Relaxed structures: GeGa2O4

In GeGa2O4, one O atom in 24 (site 1 of 3) was replaced by H, N or F. All runs used one cell of 42 atoms, in which the atoms and the lattice relaxed.

GeGa2O4 (Ama2), relaxed in PBEsol:
{"group": "Ama2", "cell": {"a": 8.29, "b": 9.68, "c": 5.078}, "sites": [["Ga", "8c", 0.0502, 0.3329, 0.5009], ["Ge", "4b", 0.25, 0.4253, 0.0198], ["O", "4a", 0, 0, 0.8704], ["O", "4b", 0.25, 0.308, 0.3255], ["O", "8c", 0.0768, 0.3072, 0.8588]]}

GeGa2O4 (Ama2), relaxed in r2SCAN+SOC:
{"group": "Ama2", "cell": {"a": 8.284, "b": 9.78, "c": 5.077}, "sites": [["Ga", "8c", 0.0505, 0.3333, 0.5003], ["Ge", "4b", 0.25, 0.4193, 0.0125], ["O", "4a", 0, 0, 0.8855], ["O", "4b", 0.25, 0.3098, 0.3236], ["O", "8c", 0.0786, 0.3029, 0.8565]]}

GeGa2O4 (Ama2), relaxed in r2SCAN0:
{"group": "Ama2", "cell": {"a": 8.224, "b": 9.793, "c": 5.047}, "sites": [["Ga", "8c", 0.0503, 0.3334, 0.4996], ["Ge", "4b", 0.25, 0.4164, 0.0092], ["O", "4a", 0, 0, 0.8944], ["O", "4b", 0.25, 0.3111, 0.3225], ["O", "8c", 0.0796, 0.3009, 0.8549]]}

H substituting for O (site 1 of 3) in GeGa2O4 (Ama2), 1 in 24, spin-polarized, relaxed in r2SCAN:
42
Lattice="-8.2357 -0.0421 0 0.0236 4.9835 7.6209 0.0236 4.9835 -7.6209" pbc="T T T"
Ge -6.164 4.071 -5.043
Ge -2.025 5.854 -5.043
O -6.177 3.087 -3.428
O -2.012 6.838 -3.428
O -4.094 4.962 -3.099
H 0.024 4.984 -2.767
Ga -7.896 3.236 -2.561
Ga -0.292 6.689 -2.561
Ga -4.504 3.316 -2.547
Ga -3.684 6.609 -2.547
O -2.045 1.854 -0.904
O -6.143 8.07 -0.904
O -7.538 2.893 -0.747
O -4.73 2.981 -0.742
O -3.459 6.944 -0.742
O -0.65 7.032 -0.747
Ga -3.696 1.632 -0.005
Ga -0.392 1.645 0.005
Ge -6.183 4.09 0.013
Ge -2.006 5.835 0.013
Ga -7.797 8.28 0.005
Ga -4.492 8.293 -0.005
O -6.151 3.066 1.629
O -2.037 6.859 1.629
O -3.451 1.971 1.805
O -0.628 2.005 1.809
O -7.56 7.92 1.809
O -4.737 7.954 1.805
O 0.024 4.984 1.866
O -4.094 4.962 2.002
Ga -7.807 3.329 2.511
Ga -4.514 3.321 2.541
Ga -3.674 6.604 2.541
Ga -0.381 6.596 2.511
O -4.763 2.972 4.339
O -7.607 3.132 4.338
O -0.581 6.793 4.338
O -3.426 6.953 4.339
Ge -6.145 4.177 5.143
Ge -2.043 5.747 5.143
O -4.094 4.962 7.111
O 0.024 4.984 7.081

H substituting for O (site 1 of 3) in GeGa2O4 (Ama2), 1 in 24, spin-polarized, relaxed in PBEsol:
42
Lattice="-8.2659 -0.0352 0 0.0198 4.9283 7.6252 0.0198 4.9283 -7.6252" pbc="T T T"
Ge -6.163 4.077 -5.021
Ge -2.063 5.744 -5.021
O -6.188 3.036 -3.428
O -2.038 6.786 -3.428
O -4.113 4.911 -3.185
H 0.02 4.928 -2.806
Ga -7.906 3.194 -2.561
Ga -0.32 6.627 -2.561
Ga -4.516 3.278 -2.545
Ga -3.71 6.544 -2.545
O -2.053 1.853 -0.89
O -6.173 7.968 -0.89
O -7.575 2.899 -0.733
O -4.734 2.995 -0.731
O -3.492 6.826 -0.731
O -0.652 6.923 -0.733
Ga -3.714 1.623 -0.009
Ga -0.395 1.629 0.01
Ge -6.212 4.105 0.05
Ge -2.014 5.716 0.05
Ga -7.831 8.193 0.01
Ga -4.512 8.198 -0.009
O -6.181 3.021 1.643
O -2.046 6.8 1.643
O -3.49 1.917 1.814
O -0.623 1.939 1.825
O 0.02 4.928 1.799
O -7.603 7.883 1.825
O -4.736 7.904 1.814
O -4.113 4.911 1.926
Ga -7.842 3.292 2.517
Ga -4.541 3.287 2.55
Ga -3.685 6.534 2.55
Ga -0.384 6.529 2.517
O -7.649 3.131 4.349
O -0.577 6.691 4.349
O -4.773 2.985 4.358
O -3.453 6.837 4.358
Ge -6.177 4.19 5.185
Ge -2.049 5.632 5.185
O -4.113 4.911 7.024
O 0.02 4.928 6.999

H substituting for O (site 1 of 3) in GeGa2O4 (Ama2), 1 in 24, spin-polarized, relaxed in HSE06:
42
Lattice="-8.2872 -0.0331 0 0.0181 5.0273 7.6471 0.0181 5.0273 -7.6471" pbc="T T T"
Ge -6.2 4.067 -5.069
Ge -2.051 5.954 -5.069
O -6.201 3.11 -3.441
O -2.05 6.911 -3.441
O -4.125 5.011 -3.065
H 0.018 5.027 -2.77
Ga -7.921 3.272 -2.571
Ga -4.529 3.351 -2.558
Ga -3.722 6.671 -2.558
Ga -0.33 6.749 -2.571
O -2.059 1.865 -0.9
O -6.192 8.156 -0.9
O -7.588 2.899 -0.755
O -4.763 2.983 -0.757
O -3.488 7.039 -0.757
O -0.663 7.122 -0.755
Ga -3.72 1.644 -0.01
Ga -0.4 1.653 0.005
Ge -6.223 4.085 0.001
Ge -2.028 5.937 0.001
Ga -7.851 8.368 0.005
Ga -4.531 8.378 -0.01
O -6.195 3.11 1.639
O -2.056 6.912 1.639
O -3.478 2.019 1.798
O -0.639 2.047 1.805
O -7.612 7.974 1.805
O -4.773 8.003 1.798
O 0.018 5.027 1.915
O -4.125 5.011 2.053
Ga -7.859 3.37 2.516
Ga -4.549 3.359 2.546
Ga -3.702 6.663 2.546
Ga -0.392 6.651 2.516
O -4.803 2.978 4.341
O -7.651 3.123 4.339
O -0.6 6.898 4.339
O -3.448 7.043 4.341
Ge -6.191 4.17 5.146
Ge -2.06 5.851 5.146
O 0.018 5.027 7.149
O -4.125 5.011 7.17

H substituting for O (site 1 of 3) in GeGa2O4 (Ama2), 1 in 24, spin-polarized, relaxed in r2SCAN0:
42
Lattice="-8.1703 -0.0436 0 0.0243 4.9932 7.574 0.0243 4.9932 -7.574" pbc="T T T"
Ge -6.124 4.051 -5.022
Ge -1.998 5.892 -5.022
O -6.128 3.099 -3.41
O -1.994 6.843 -3.41
O -4.061 4.971 -3.03
H 0.024 4.993 -2.748
Ga -7.837 3.241 -2.547
Ga -4.465 3.322 -2.535
Ga -3.656 6.62 -2.535
Ga -0.285 6.702 -2.547
O -2.03 1.843 -0.904
O -6.092 8.1 -0.904
O -7.477 2.881 -0.75
O -4.7 2.964 -0.746
O -3.421 6.979 -0.746
O -0.645 7.062 -0.75
Ga -3.669 1.631 -0.006
Ga -0.388 1.647 0.002
Ge -6.133 4.067 -0.004
Ge -1.989 5.876 -0.004
Ga -7.734 8.296 0.002
Ga -4.452 8.311 -0.006
O -6.101 3.085 1.612
O -2.02 6.858 1.612
O -3.413 1.992 1.788
O -0.631 2.031 1.79
O -7.491 7.912 1.79
O -4.709 7.951 1.788
O 0.024 4.993 1.893
O -4.061 4.971 2.04
Ga -7.747 3.336 2.492
Ga -4.473 3.326 2.52
Ga -3.649 6.616 2.52
Ga -0.375 6.607 2.492
O -4.733 2.957 4.303
O -7.538 3.116 4.305
O -0.583 6.827 4.305
O -3.389 6.986 4.303
Ge -6.093 4.154 5.093
Ge -2.029 5.789 5.093
O -4.061 4.971 7.12
O 0.024 4.993 7.091

N substituting for O (site 1 of 3) in GeGa2O4 (Ama2), 1 in 24, spin-polarized, relaxed in r2SCAN:
42
Lattice="-8.2557 -0.0679 0 0.0381 4.8916 7.6039 0.0381 4.8916 -7.6039" pbc="T T T"
Ge -6.274 4.059 -4.945
Ge -1.905 5.656 -4.945
O -6.174 2.97 -3.397
N 0.038 4.892 -3.417
O -2.006 6.745 -3.397
O -4.09 4.858 -3.083
Ga -7.867 3.199 -2.55
Ga -0.313 6.516 -2.55
Ga -4.515 3.222 -2.521
Ga -3.664 6.493 -2.521
O -2.064 1.84 -0.897
O -6.115 7.875 -0.897
O -7.614 2.911 -0.738
O -4.76 2.92 -0.715
O -3.42 6.795 -0.715
O -0.566 6.804 -0.738
Ga -3.698 1.585 0.027
Ga -0.412 1.641 -0.003
Ga -7.768 8.074 -0.003
Ga -4.482 8.131 0.027
Ge -6.178 4.049 0.056
Ge -2.002 5.666 0.056
O -6.153 2.976 1.634
O -2.026 6.739 1.634
O -3.437 1.868 1.828
O -0.622 1.938 1.811
O -7.557 7.777 1.811
O -4.742 7.847 1.828
O 0.038 4.892 1.931
O -4.09 4.858 1.953
Ga -7.798 3.202 2.537
Ga -4.495 3.221 2.532
Ga -3.684 6.494 2.532
Ga -0.382 6.514 2.537
O -4.755 2.939 4.34
O -3.425 6.777 4.34
O -7.582 2.943 4.351
O -0.598 6.773 4.351
Ge -6.158 4.08 5.142
Ge -2.022 5.636 5.142
O -4.09 4.858 7.024
O 0.038 4.892 7.046

N substituting for O (site 1 of 3) in GeGa2O4 (Ama2), 1 in 24, spin-polarized, relaxed in PBEsol:
42
Lattice="-8.2344 -0.1365 0 0.0793 4.8133 7.5997 0.0793 4.8133 -7.5997" pbc="T T T"
Ge -6.394 4.045 -4.819
Ge -1.682 5.445 -4.819
N 0.079 4.813 -3.582
O -6.167 2.86 -3.364
O -1.909 6.63 -3.364
O -4.038 4.745 -3.149
Ga -7.884 3.092 -2.55
Ga -4.491 3.129 -2.52
Ga -3.585 6.361 -2.52
Ga -0.192 6.398 -2.55
O -2.065 1.817 -0.896
O -6.011 7.673 -0.896
O -7.635 2.88 -0.729
O -4.732 2.874 -0.707
O -3.344 6.616 -0.707
O -0.441 6.611 -0.729
Ga -3.683 1.521 0.049
Ga -0.412 1.63 -0.014
Ga -7.664 7.861 -0.014
Ga -4.393 7.969 0.049
Ge -6.137 4.009 0.093
Ge -1.938 5.481 0.093
O -6.088 2.85 1.631
O -1.988 6.64 1.631
O -3.381 1.741 1.842
O -0.534 1.826 1.829
O -4.038 4.745 1.847
O -7.541 7.664 1.829
O -4.695 7.749 1.842
O 0.079 4.813 1.855
Ga -7.722 3.073 2.541
Ga -4.418 3.118 2.52
Ga -3.658 6.372 2.52
Ga -0.354 6.417 2.541
O -4.679 2.919 4.34
O -3.397 6.571 4.34
O -7.527 2.875 4.361
O -0.549 6.615 4.361
Ge -6.097 4.044 5.183
Ge -1.979 5.446 5.183
O -4.038 4.745 6.927
O 0.079 4.813 6.949

N substituting for O (site 1 of 3) in GeGa2O4 (Ama2), 1 in 24, spin-polarized, relaxed in HSE06:
42
Lattice="-8.3038 -0.0369 0 0.0194 4.9532 7.6309 0.0194 4.9532 -7.6309" pbc="T T T"
Ge -6.27 4.079 -5.011
Ge -1.995 5.791 -5.011
O -6.211 3.045 -3.418
O -2.054 6.825 -3.418
N 0.019 4.953 -3.314
O -4.132 4.935 -3.055
Ga -7.895 3.254 -2.555
Ga -0.37 6.615 -2.555
Ga -4.549 3.286 -2.536
Ga -3.716 6.584 -2.536
O -2.076 1.86 -0.892
O -6.189 8.01 -0.892
O -7.649 2.93 -0.746
O -4.795 2.945 -0.733
O -3.47 6.924 -0.733
O -0.616 6.94 -0.746
Ga -3.727 1.618 0.016
Ga -0.417 1.647 0
Ge -6.223 4.069 0.042
Ge -2.042 5.8 0.042
Ga -7.848 8.223 0
Ga -4.538 8.252 0.016
O -6.209 3.05 1.648
O -2.056 6.819 1.648
O -3.479 1.952 1.815
O -0.643 1.994 1.804
O -7.622 7.876 1.804
O -4.785 7.917 1.815
O -4.132 4.935 2.008
O 0.019 4.953 1.98
Ga -7.866 3.281 2.541
Ga -4.547 3.289 2.541
Ga -3.718 6.58 2.541
Ga -0.399 6.588 2.541
O -4.799 2.96 4.346
O -3.466 6.91 4.346
O -7.641 2.979 4.353
O -0.624 6.89 4.353
Ge -6.207 4.101 5.147
Ge -2.058 5.768 5.147
O -4.132 4.935 7.092
O 0.019 4.953 7.108

N substituting for O (site 1 of 3) in GeGa2O4 (Ama2), 1 in 24, spin-polarized, relaxed in r2SCAN0:
42
Lattice="-8.2178 -0.0237 0 0.0115 4.918 7.5688 0.0115 4.918 -7.5688" pbc="T T T"
Ge -6.191 4.066 -4.983
Ge -2.003 5.746 -4.983
O -6.148 3.036 -3.401
O -2.047 6.777 -3.401
N 0.012 4.918 -3.254
O -4.097 4.906 -3.024
Ga -7.812 3.235 -2.531
Ga -4.503 3.265 -2.517
Ga -3.692 6.548 -2.517
Ga -0.383 6.578 -2.531
O -2.054 1.844 -0.894
O -6.14 7.969 -0.894
O -7.559 2.918 -0.736
O -4.752 2.938 -0.725
O -3.442 6.874 -0.725
O -0.636 6.894 -0.736
Ga -3.691 1.618 0.012
Ga -0.413 1.636 0.002
Ge -6.159 4.061 0.037
Ge -2.036 5.751 0.037
Ga -7.782 8.176 0.002
Ga -4.503 8.195 0.012
O -6.151 3.044 1.627
O -2.044 6.768 1.627
O -3.44 1.948 1.8
O -0.647 1.975 1.791
O -7.547 7.838 1.791
O -4.754 7.864 1.8
O -4.097 4.906 2.002
O 0.012 4.918 1.975
Ga -7.793 3.266 2.519
Ga -4.506 3.269 2.522
Ga -3.688 6.543 2.522
Ga -0.402 6.546 2.519
O -4.763 2.948 4.314
O -7.56 2.973 4.319
O -0.635 6.839 4.319
O -3.432 6.864 4.314
Ge -6.15 4.092 5.098
Ge -2.045 5.72 5.098
O -4.097 4.906 7.046
O 0.012 4.918 7.057

F substituting for O (site 1 of 3) in GeGa2O4 (Ama2), 1 in 24, relaxed in r2SCAN:
42
Lattice="-8.3333 -0.0256 0 0.0149 4.92 7.6671 0.0149 4.92 -7.6671" pbc="T T T"
Ge -6.209 4.055 -5.089
Ge -2.094 5.759 -5.089
O -6.196 3.018 -3.476
O -2.108 6.796 -3.476
O -4.152 4.907 -3.137
F 0.015 4.92 -2.951
Ga -4.545 3.271 -2.551
Ga -3.758 6.543 -2.551
Ga -7.823 3.071 -2.544
Ga -0.481 6.743 -2.544
O -2.084 1.848 -0.899
O -6.22 7.967 -0.899
O -7.651 2.916 -0.712
O -4.8 2.961 -0.744
O -3.503 6.854 -0.744
O -0.653 6.898 -0.712
Ga -3.742 1.63 -0.004
Ga -0.428 1.631 0.011
Ga -7.876 8.183 0.011
Ga -4.562 8.185 -0.004
Ge -6.23 4.098 0.059
Ge -2.074 5.716 0.059
O -6.227 3.029 1.649
O -2.076 6.785 1.649
O -3.509 1.956 1.807
O -0.656 1.96 1.82
O -7.648 7.854 1.82
O -4.795 7.858 1.807
O 0.015 4.92 1.897
O -4.152 4.907 2.011
Ga -7.893 3.275 2.522
Ga -0.41 6.54 2.522
Ga -4.591 3.275 2.566
Ga -3.713 6.539 2.566
O -7.66 3.01 4.346
O -0.644 6.805 4.346
O -4.834 2.963 4.374
O -3.469 6.851 4.374
Ge -6.22 4.129 5.184
Ge -2.084 5.685 5.184
O -4.152 4.907 7.123
O 0.015 4.92 7.099

F substituting for O (site 1 of 3) in GeGa2O4 (Ama2), 1 in 24, relaxed in PBEsol:
42
Lattice="-8.3548 -0.0068 0 0.004 4.8687 7.6687 0.004 4.8687 -7.6687" pbc="T T T"
Ge -6.206 4.076 -5.062
Ge -2.141 5.655 -5.062
O -6.213 2.983 -3.47
O -2.134 6.748 -3.47
O -4.173 4.865 -3.22
F 0.004 4.869 -3.021
Ga -7.843 3.044 -2.538
Ga -4.56 3.242 -2.55
Ga -3.787 6.488 -2.55
Ga -0.504 6.687 -2.538
O -2.091 1.848 -0.885
O -6.256 7.882 -0.885
O -7.687 2.939 -0.699
O -4.804 2.982 -0.733
O -3.543 6.749 -0.733
O -0.66 6.791 -0.699
Ga -3.759 1.629 -0.006
Ga -0.431 1.614 0.017
Ga -7.916 8.116 0.017
Ga -4.588 8.102 -0.006
Ge -6.256 4.124 0.097
Ge -2.091 5.607 0.097
O -6.256 2.996 1.662
O -2.091 6.735 1.662
O -3.548 1.91 1.817
O -0.652 1.894 1.837
O 0.004 4.869 1.823
O -7.695 7.837 1.837
O -4.799 7.821 1.817
O -4.173 4.865 1.932
Ga -7.929 3.255 2.526
Ga -0.418 6.476 2.526
Ga -4.616 3.25 2.573
Ga -3.731 6.481 2.573
O -7.697 3.035 4.357
O -4.841 2.982 4.39
O -3.505 6.748 4.39
O -0.65 6.695 4.357
Ge -6.243 4.156 5.225
Ge -2.103 5.575 5.225
O -4.173 4.865 7.039
O 0.004 4.869 7.019

F substituting for O (site 1 of 3) in GeGa2O4 (Ama2), 1 in 24, relaxed in r2SCAN+SOC:
42
Lattice="-8.3323 -0.0237 0 0.0137 4.9212 7.6667 0.0137 4.9212 -7.6667" pbc="T T T"
Ge -6.208 4.057 -5.09
Ge -2.096 5.762 -5.09
O -6.196 3.021 -3.476
O -2.108 6.797 -3.476
O -4.152 4.909 -3.136
F 0.014 4.921 -2.95
Ga -4.546 3.273 -2.551
Ga -3.759 6.546 -2.551
Ga -7.823 3.074 -2.543
Ga -0.481 6.745 -2.543
O -2.084 1.847 -0.899
O -6.221 7.972 -0.899
O -7.65 2.916 -0.712
O -4.802 2.961 -0.744
O -3.503 6.858 -0.744
O -0.655 6.902 -0.712
Ga -3.742 1.63 -0.004
Ga -0.429 1.631 0.011
Ga -7.876 8.188 0.011
Ga -4.562 8.188 -0.004
Ge -6.231 4.099 0.057
Ge -2.074 5.72 0.057
O -6.228 3.033 1.648
O -2.076 6.786 1.648
O -3.511 1.957 1.808
O -0.658 1.963 1.819
O -7.647 7.856 1.819
O -4.793 7.862 1.808
O 0.014 4.921 1.9
O -4.152 4.909 2.012
Ga -7.894 3.278 2.522
Ga -0.411 6.541 2.522
Ga -4.592 3.277 2.566
Ga -3.713 6.542 2.566
O -7.659 3.012 4.345
O -0.646 6.807 4.345
O -4.834 2.965 4.374
O -3.471 6.854 4.374
Ge -6.218 4.132 5.183
Ge -2.086 5.687 5.183
O -4.152 4.909 7.121
O 0.014 4.921 7.1
